Relaxed structures: Pnma PdSi(011) on Fm-3m Cu(111)

2 cells of PdSi(011) on 14 of Cu(111), with [1-11] along [11-2]; the film is strained by +1.3% and −3.1% in the plane and +1.1% along its normal. The learned potential PET-MAD placed the film on the substrate, for up to three pairs of terminations. DFT then relaxed up to 6 Å on each side of the interface, with the rest of the substrate held and the rest of the film rigid, and the same atoms of each slab alone.

The interface (84 Cu, 32 Pd and 32 Si atoms), relaxed in r2SCAN+rVV10:
148
Lattice="-7.5718 -4.3716 0 2.5239 -8.7432 0 0 0 35.84" pbc="T T F"
Cu -5.047 -10.205 6.678
Cu -2.523 -10.205 6.678
Cu -6.309 -8.019 6.678
Cu -3.785 -8.019 6.678
Cu -1.261 -8.019 6.678
Cu 1.262 -8.019 6.678
Cu -5.047 -5.834 6.678
Cu -2.523 -5.834 6.678
Cu 0.001 -5.834 6.678
Cu -6.309 -3.648 6.678
Cu -3.785 -3.648 6.678
Cu -1.261 -3.648 6.678
Cu -2.523 -1.462 6.678
Cu 0.001 -1.462 6.678
Cu -5.048 -11.663 8.706
Cu -3.786 -9.477 8.706
Cu -1.262 -9.477 8.706
Cu -5.048 -7.291 8.706
Cu -2.524 -7.291 8.706
Cu 0 -7.291 8.706
Cu -6.31 -5.106 8.706
Cu -3.786 -5.105 8.706
Cu -1.262 -5.105 8.706
Cu 1.262 -5.106 8.706
Cu -5.048 -2.92 8.706
Cu -2.524 -2.92 8.706
Cu 0 -2.92 8.706
Cu -1.262 -0.734 8.706
Cu -3.781 -10.927 10.738
Cu -5.043 -8.741 10.738
Cu -2.519 -8.741 10.738
Cu 0.005 -8.741 10.738
Cu -6.305 -6.555 10.738
Cu -3.781 -6.555 10.738
Cu -1.257 -6.555 10.738
Cu 1.267 -6.555 10.738
Cu -7.567 -4.369 10.738
Cu -5.043 -4.369 10.738
Cu -2.519 -4.369 10.738
Cu 0.005 -4.369 10.738
Cu -3.781 -2.184 10.738
Cu -1.257 -2.184 10.738
Cu -5.046 -10.188 12.766
Cu -2.52 -10.208 12.795
Cu -6.328 -8.018 12.793
Cu -3.786 -8.01 12.783
Cu -1.268 -8.027 12.804
Cu 1.264 -8.027 12.771
Cu 0.005 -5.855 12.786
Cu -5.042 -5.832 12.752
Cu -2.511 -5.833 12.784
Cu -6.299 -3.65 12.788
Cu -3.779 -3.637 12.786
Cu -1.251 -3.645 12.805
Cu -2.526 -1.458 12.799
Cu 0.006 -1.47 12.812
Cu -5.041 -11.616 14.756
Cu -3.777 -9.448 14.809
Cu -5.089 -7.273 14.799
Cu -2.538 -7.282 14.838
Cu 0.006 -7.331 14.848
Cu -6.257 -5.118 14.822
Cu -3.791 -5.101 14.78
Cu -1.22 -5.121 14.828
Cu 1.236 -5.099 14.818
Cu -2.512 -2.908 14.836
Cu -1.258 -0.74 14.833
Cu -1.252 -9.488 14.887
Cu -5.033 -2.914 14.875
Cu 0.006 -2.924 14.937
Cu -4.967 -13.018 16.682
Cu -2.533 -4.47 16.736
Cu -5.125 -8.685 16.786
Cu -3.934 -6.532 16.807
Cu 1.216 -6.537 16.842
Cu -3.748 -10.872 16.857
Cu -2.487 -8.765 16.89
Cu -1.275 -6.614 16.877
Cu -1.261 -10.922 17.003
Cu 0.069 -8.735 16.995
Cu -5.029 -4.337 16.988
Cu -1.301 -2.213 16.966
Cu -6.387 -6.509 17.103
Cu -0.043 -4.388 17.07
Si -5.092 -10.09 18.631
Si -2.831 -7.235 18.65
Si -2.542 -3.464 18.71
Si -0.47 -0.707 18.66
Pd -3.861 -12.163 19.259
Pd -5.116 -7.724 19.341
Pd -1.295 -5.537 19.363
Pd -0.141 -9.913 19.453
Pd -4.073 -5.148 19.517
Pd -2.901 -9.518 19.561
Pd 0.945 -7.328 19.571
Pd -0.343 -2.939 19.613
Si -1.23 -7.894 20.424
Si -6.243 -5.704 20.364
Si 0.838 -4.957 20.384
Si -4.298 -2.812 20.395
Si -4.952 -12.211 21.445
Si -4.374 -8.626 21.474
Si -2.445 -5.646 21.48
Si -1.866 -2.082 21.53
Pd -3.262 -10.655 22.277
Pd 0.462 -8.455 22.272
Pd -4.591 -6.27 22.264
Pd -0.731 -4.106 22.277
Pd 1.563 -5.756 22.629
Pd -3.499 -3.578 22.645
Pd 0.244 -1.376 22.626
Pd -2.287 -7.928 22.655
Si -1.149 -9.973 23.436
Si -6.191 -7.787 23.429
Si -0.609 -6.363 23.429
Si -5.672 -4.178 23.427
Si -4.335 -10.7 24.497
Si 1.199 -9.263 24.495
Si -3.849 -7.077 24.495
Si -1.811 -4.142 24.497
Pd -2.695 -9.106 25.289
Pd 1.058 -6.92 25.274
Pd -3.99 -4.734 25.274
Pd -0.171 -2.549 25.289
Pd -5.441 -8.624 25.616
Pd -1.716 -6.418 25.612
Pd -6.764 -4.233 25.612
Pd -2.917 -2.067 25.616
Si -2.57 -11.39 26.405
Si -0.559 -8.441 26.398
Si -5.607 -6.255 26.398
Si -0.047 -4.833 26.405
Si 1.763 -7.807 27.548
Si -3.284 -5.621 27.548
Si -3.806 -9.241 27.559
Si -1.282 -2.683 27.559
Pd -2.108 -7.677 28.201
Pd -7.156 -5.491 28.201
Pd 1.562 -5.454 28.206
Pd -3.486 -3.268 28.206
Pd -3.675 -11.597 28.504
Pd 0.11 -9.403 28.471
Pd -4.937 -7.217 28.471
Pd -1.151 -5.04 28.504
Si 0.04 -7.062 29.248
Si -5.007 -4.876 29.248
Si -2.081 -9.954 29.259
Si 0.443 -3.396 29.259

The strained slab of Pnma PdSi(011) alone (32 Pd and 32 Si atoms), relaxed in r2SCAN+rVV10:
64
Lattice="-7.5718 -4.3716 0 2.5239 -8.7432 0 0 0 24" pbc="T T F"
Si -5.02 -9.988 6.633
Si -2.899 -7.085 6.641
Si -2.496 -3.43 6.633
Si -0.375 -0.528 6.641
Pd -3.835 -12.019 7.457
Pd -0.037 -9.841 7.494
Pd -5.085 -7.655 7.494
Pd -1.311 -5.462 7.457
Pd -2.88 -9.387 7.695
Pd 1.019 -7.23 7.701
Pd -4.029 -5.044 7.701
Pd -0.356 -2.83 7.695
Si -1.183 -7.823 8.382
Si -6.23 -5.637 8.382
Si 0.826 -4.874 8.387
Si -4.222 -2.688 8.387
Si -4.973 -12.246 9.543
Si -4.416 -8.662 9.549
Si -2.449 -5.689 9.543
Si -1.892 -2.105 9.549
Pd -3.278 -10.685 10.315
Pd 0.437 -8.485 10.318
Pd -4.611 -6.299 10.318
Pd -0.754 -4.128 10.315
Pd -2.304 -7.97 10.652
Pd 1.531 -5.795 10.654
Pd -3.517 -3.61 10.654
Pd 0.22 -1.412 10.652
Si -1.168 -10.01 11.46
Si -6.216 -7.824 11.46
Si -0.643 -6.397 11.453
Si -5.691 -4.211 11.453
Si -4.356 -10.737 12.528
Si 1.177 -9.301 12.526
Si -3.87 -7.115 12.526
Si -1.832 -4.18 12.528
Pd -2.716 -9.144 13.32
Pd 1.036 -6.958 13.306
Pd -4.011 -4.772 13.306
Pd -0.192 -2.586 13.32
Pd -5.463 -8.662 13.648
Pd -1.737 -6.456 13.644
Pd -6.785 -4.27 13.644
Pd -2.939 -2.104 13.648
Si -2.592 -11.428 14.436
Si -0.58 -8.478 14.429
Si -5.628 -6.293 14.429
Si -0.068 -4.87 14.436
Si -3.827 -9.278 15.59
Si 1.742 -7.844 15.579
Si -3.306 -5.658 15.579
Si -1.304 -2.721 15.59
Pd -2.129 -7.714 16.232
Pd -7.177 -5.528 16.232
Pd 1.54 -5.492 16.237
Pd -3.508 -3.306 16.237
Pd -3.696 -11.635 16.535
Pd 0.089 -9.44 16.502
Pd -4.959 -7.254 16.502
Pd -1.172 -5.077 16.535
Si -2.102 -9.991 17.29
Si 0.019 -7.099 17.28
Si -5.029 -4.913 17.28
Si 0.422 -3.433 17.29
